Relaxed surfaces of HfTi2O6 (P42/mnm)

Miller indices refer to the conventional cell with roughly a = 4.7 Å, c = 9.2 Å. A slab's termination, or an adsorbate's site, needn't be the most stable one. Unless it was free, the lattice is the bulk crystal's, which may come from another functional.

A (110) slab (8 Hf, 48 O and 16 Ti atoms), relaxed in r2SCAN:
72
Lattice="6.6122 0 0 0 9.1347 0 0 0 27.5631" pbc="T T F"
O 0 0 7.408
O 0 2.934 7.416
O 0 6.2 7.416
Ti 0 1.491 8.467
Hf 0 4.567 8.538
Ti 0 7.644 8.467
O 2.045 1.615 8.652
O 4.568 1.615 8.652
O 2.097 4.567 8.681
O 4.515 4.567 8.681
O 2.045 7.519 8.652
O 4.568 7.519 8.652
Hf 3.306 0 8.973
Ti 3.306 3.057 9.028
Ti 3.306 6.078 9.028
O 0 0 9.92
O 0 3.029 10.069
O 0 6.105 10.069
O 3.306 3.024 10.818
O 3.306 6.111 10.818
O 3.306 0 10.895
Hf 0 0 11.896
Ti 0 3.053 11.868
Ti 0 6.082 11.868
O 1.334 1.593 12.064
O 5.278 1.593 12.064
O 1.245 4.567 12.121
O 5.368 4.567 12.121
O 1.334 7.541 12.064
O 5.278 7.541 12.064
Ti 3.306 1.51 12.282
Hf 3.306 4.567 12.307
Ti 3.306 7.625 12.282
O 3.306 0 13.427
O 3.306 2.919 13.466
O 3.306 6.215 13.466
O 0 0 14.136
O 0 2.919 14.097
O 0 6.215 14.097
Ti 0 1.51 15.281
Hf 0 4.567 15.256
Ti 0 7.625 15.281
O 2.062 4.567 15.442
O 4.551 4.567 15.442
O 1.972 1.593 15.5
O 4.64 1.593 15.5
O 1.972 7.541 15.5
O 4.64 7.541 15.5
Hf 3.306 0 15.667
Ti 3.306 3.053 15.695
Ti 3.306 6.082 15.695
O 0 0 16.668
O 0 3.024 16.745
O 0 6.111 16.745
O 3.306 3.029 17.494
O 3.306 6.105 17.494
O 3.306 0 17.643
Ti 0 3.057 18.536
Ti 0 6.078 18.536
Hf 0 0 18.59
O 1.262 1.615 18.911
O 5.351 1.615 18.911
O 1.209 4.567 18.882
O 5.403 4.567 18.882
O 1.262 7.519 18.911
O 5.351 7.519 18.911
Hf 3.306 4.567 19.025
Ti 3.306 1.491 19.097
Ti 3.306 7.644 19.097
O 3.306 2.934 20.147
O 3.306 6.2 20.147
O 3.306 0 20.155

A (211) slab (12 Hf, 72 O and 24 Ti atoms), relaxed in r2SCAN:
108
Lattice="10.2618 0 0 4.2606 9.5473 0 0 0 28.3506" pbc="T T F"
O 5.914 7.76 7.494
O 8.637 2.2 8.016
O 6.999 5.1 8.031
O 9.239 6.786 8.178
Ti 7.807 3.671 8.703
Hf 7.333 6.955 8.722
Ti 4.795 8.408 8.708
O 1.181 0.602 8.872
O 11.848 5.646 8.851
O 13.266 8.543 9.051
Hf 10.255 2.26 9.2
O 9.5 4.194 9.234
Ti 10.185 6.039 9.495
O 4.166 4.418 9.581
O 7.981 9.007 9.564
O 1.938 2.859 9.657
Ti 2.752 1.093 10.003
O 5.617 7.429 10.008
Ti 2.481 4.757 10.165
O 6.978 3.121 10.259
O 10.563 7.792 10.296
O 4.519 1.627 10.408
O 8.159 6.202 10.539
Ti 9.571 9.37 10.663
Hf 12.482 8.338 10.85
O 9.583 1.816 10.953
O 3.184 6.48 11.034
O 7.098 0.533 11.054
Hf 5.088 3.537 11.066
O 11.04 5.1 11.186
O 2.07 0.711 11.608
O 5.794 5.315 11.814
Ti 4.815 7.029 11.792
O 4.007 8.808 11.821
Ti 7.747 2.259 11.916
O 3.279 3.767 11.996
Ti 7.618 5.884 12.24
O 8.453 4.048 12.327
O 9.018 9.022 12.313
Ti 10.46 1.051 12.626
O 6.605 7.511 12.58
O 6.134 2.537 12.69
Hf 10.332 4.647 12.968
O 11.747 7.825 13.009
O 11.233 2.775 13.069
O 9.288 6.44 13.131
O 8.749 1.36 13.313
Hf 7.174 9.322 13.334
O 4.113 6.675 13.585
Ti 2.77 3.413 13.728
O 3.654 1.644 13.833
O 12.132 5.143 13.919
O 1.069 0.199 14.018
Ti 10.017 8.084 13.953
O 7.063 5.331 14.333
O 6.261 0.387 14.431
Ti 12.637 6.993 14.397
O 4.478 3.886 14.518
Ti 5.361 2.117 14.622
O 8.279 8.403 14.766
O 9.644 4.17 15.038
Hf 5.218 5.756 15.016
O 13.366 8.637 15.22
O 7.16 2.755 15.282
O 10.907 7.252 15.341
Hf 8.061 0.883 15.383
O 1.997 2.993 15.661
Ti 7.933 4.479 15.724
O 5.787 7.566 15.77
O 9.94 1.483 16.024
O 3.374 6.055 16.038
Ti 4.774 9.193 16.111
O 4.852 1.763 16.355
Ti 10.646 3.271 16.434
O 2.337 0.215 16.537
O 8.385 6.269 16.529
Ti 7.577 8.049 16.558
O 6.061 4.819 16.742
O 7.353 0.43 17.165
Hf 3.043 1.994 17.285
O 11.295 4.998 17.297
O 9.209 8.597 17.317
O 8.81 3.714 17.398
Hf 10.172 6.74 17.501
Ti 2.821 5.708 17.687
O 4.233 8.876 17.811
O 3.612 3.904 17.943
O 1.154 2.409 18.092
O 12.091 7.285 18.055
Ti 5.651 0.773 18.186
Ti 5.379 4.438 18.347
O 6.775 7.649 18.343
O 6.194 2.671 18.693
O 3.965 1.112 18.77
O 4.411 6.071 18.786
Ti 12.469 9.038 18.855
O 8.893 1.336 19.117
Hf 8.138 3.27 19.151
O 9.387 6.534 19.3
O 6.95 4.928 19.478
O 10.806 9.432 19.5
Ti 10.586 1.859 19.647
Ti 7.597 6.669 19.643
Hf 5.059 8.123 19.629
O 13.415 8.291 20.173
O 1.132 0.43 20.32
O 9.756 3.33 20.335
O 6.478 7.317 20.856
